Relaxed point defects in MgSnAsP (I212121)

Each is one defect in a periodic cell, named by the atoms that it adds and removes. Nearby atoms may have rearranged, and its site needn't be the most stable one. Unless it was free, the lattice is the bulk crystal's, which may come from another functional.

One interstitial Fe atom (As12FeMg12P12Sn12, charge -1, atomic moments summing to 1.4 μB), loosely relaxed in r2SCAN+rVV10:
49
Lattice="-2.967 -9.016 -5.8371 2.967 -9.016 5.8371 -11.8681 0 0" pbc="T T T"
Mg -8.904 -7.536 -4.479
Sn -11.942 -10.597 -4.364
Sn -5.94 -10.55 -4.398
Mg -2.976 -7.559 -4.414
As -7.598 -12.069 -2.983
As -10.352 -9.077 -2.973
As -4.402 -9.094 -2.873
As -7.469 -6.026 -2.897
As -1.524 -6.017 -2.887
As -1.55 -12.084 -2.806
Sn -6.001 -13.516 -1.456
Sn -5.934 -7.556 -1.463
Sn -11.813 -13.567 -1.405
Mg -8.914 -10.536 -1.382
Sn -11.803 -7.497 -1.433
Mg -2.979 -4.452 -1.375
Mg -2.967 -10.544 -1.274
Mg -8.756 -4.444 -1.274
P -4.455 -6.06 -0.067
P -7.428 -15.014 0.031
P -1.433 -15.049 -0.01
P -10.329 -12.096 0.016
P -4.464 -12.134 0.011
P -7.426 -8.998 -0.016
P -1.465 -8.936 -0.004
P -10.316 -6.02 0.02
P -1.458 -2.988 0.025
P -10.411 -0.071 0.03
P -7.284 -2.827 0.064
Fe -5.491 -1.545 0.812
Mg -5.965 -10.581 1.335
Mg 0.007 -10.54 1.285
Mg -5.975 -4.606 1.319
Sn -2.96 -13.599 1.398
Sn -8.896 -7.547 1.446
Sn -2.991 -7.498 1.402
Mg 0.017 -4.53 1.395
Sn -8.876 -13.556 1.484
As -1.41 -12.057 2.793
As -4.553 -9.009 2.83
As 1.438 -9.078 2.877
As -7.355 -6.08 2.941
As -1.491 -6.004 2.897
As -7.347 -12.05 2.978
Sn -2.864 -10.422 4.168
Sn -8.909 -10.538 4.411
Mg 0.071 -7.464 4.369
Mg -5.916 -7.571 4.524
P -1.395 -8.915 5.762

One interstitial Fe atom (As12FeMg12P12Sn12, charge +1, atomic moments summing to 2.8 μB), loosely relaxed in r2SCAN+rVV10:
49
Lattice="-2.967 -9.016 -5.8371 2.967 -9.016 5.8371 -11.8681 0 0" pbc="T T T"
P -7.382 -9.071 -5.789
Fe -8.882 -10.551 -4.76
Mg -8.906 -7.435 -4.483
Sn -12.026 -10.544 -4.356
Sn -5.773 -10.498 -4.396
Mg -2.966 -7.495 -4.442
As -7.478 -11.963 -3.026
As -10.354 -9.059 -2.984
As -7.447 -6.018 -2.891
As -1.505 -5.997 -2.912
As -1.577 -12.069 -2.833
As -4.347 -9.007 -2.846
Sn -11.857 -13.55 -1.408
Sn -5.964 -13.494 -1.437
Mg -8.911 -10.515 -1.364
Sn -11.839 -7.487 -1.436
Sn -5.943 -7.539 -1.424
Mg -8.895 -4.52 -1.364
Mg -2.966 -4.517 -1.351
Mg -2.954 -10.524 -1.273
P -7.44 -14.953 -0.004
P -1.489 -15 0.019
P -10.37 -12.071 -0.003
P -4.471 -12.073 0.027
P -7.435 -8.983 0.005
P -1.45 -8.947 0.011
P -10.354 -6.051 0.019
P -4.452 -6.072 -0.014
P -1.445 -2.986 -0.019
P -10.426 -0.038 0.004
P -7.455 -2.93 0.056
Sn -2.983 -13.547 1.432
Mg -5.945 -10.515 1.367
Mg 0.017 -10.517 1.35
Sn -2.952 -7.496 1.428
Mg -5.96 -4.602 1.36
Mg 0.009 -4.533 1.378
Sn -8.892 -13.503 1.46
Sn -8.907 -7.529 1.461
As -1.419 -12.058 2.884
As -7.359 -12.009 2.937
As -4.502 -8.983 2.894
As 1.419 -9.019 2.932
As -1.476 -5.986 2.929
As -7.381 -6.046 2.955
Sn -2.948 -10.51 4.267
Sn -8.905 -10.515 4.382
Mg -5.926 -7.53 4.516
Mg -0.01 -7.473 4.457

One interstitial Fe atom (As12FeMg12P12Sn12, charge +3, atomic moments summing to 4.2 μB), relaxed in r2SCAN+rVV10:
49
Lattice="-2.967 -9.016 -5.8371 2.967 -9.016 5.8371 -11.8681 0 0" pbc="T T T"
Mg -2.982 -7.5 -4.477
Mg -8.903 -7.369 -4.473
Sn -12.056 -10.495 -4.393
Fe -8.885 -10.508 -4.363
Sn -5.747 -10.549 -4.417
As -7.448 -11.994 -2.997
As -10.354 -9.048 -2.989
As -13.342 -6.041 -2.954
As -1.546 -12.066 -2.878
As -4.393 -8.991 -2.889
As -7.457 -5.968 -2.877
Sn -5.909 -13.569 -1.392
Sn -11.853 -13.545 -1.413
Mg -2.957 -10.51 -1.353
Sn -5.972 -7.532 -1.434
Sn -11.865 -7.435 -1.371
Mg -2.96 -4.551 -1.405
Mg -8.908 -10.526 -1.292
Mg -8.873 -4.489 -1.295
P -4.436 -6.084 -0.052
P -1.45 -3.023 -0.058
P -7.464 -14.959 -0.024
P -1.497 -14.98 0.016
P -10.369 -12.089 0.014
P -4.464 -12.051 -0.015
P -7.447 -8.968 0.018
P -1.447 -8.973 -0.019
P -10.335 -6.056 0.042
P -7.321 -2.818 0.086
P -4.529 -0.152 0.079
Mg -5.962 -10.53 1.339
Mg 0.027 -10.512 1.339
Mg -5.932 -4.64 1.338
Sn -2.988 -13.526 1.416
Sn -2.955 -7.512 1.393
Mg 0 -4.531 1.376
Sn -8.866 -13.495 1.476
Sn -8.926 -7.549 1.498
As -1.409 -12.059 2.86
As -4.523 -8.977 2.85
As -7.395 -6.027 2.928
As -1.469 -6.023 2.914
As -7.329 -12.013 2.958
As 1.383 -9.027 2.964
Sn -2.959 -10.505 4.184
Sn -8.911 -10.529 4.362
Mg -5.939 -7.515 4.463
Mg -0.024 -7.485 4.517
P -7.469 -9.035 5.791
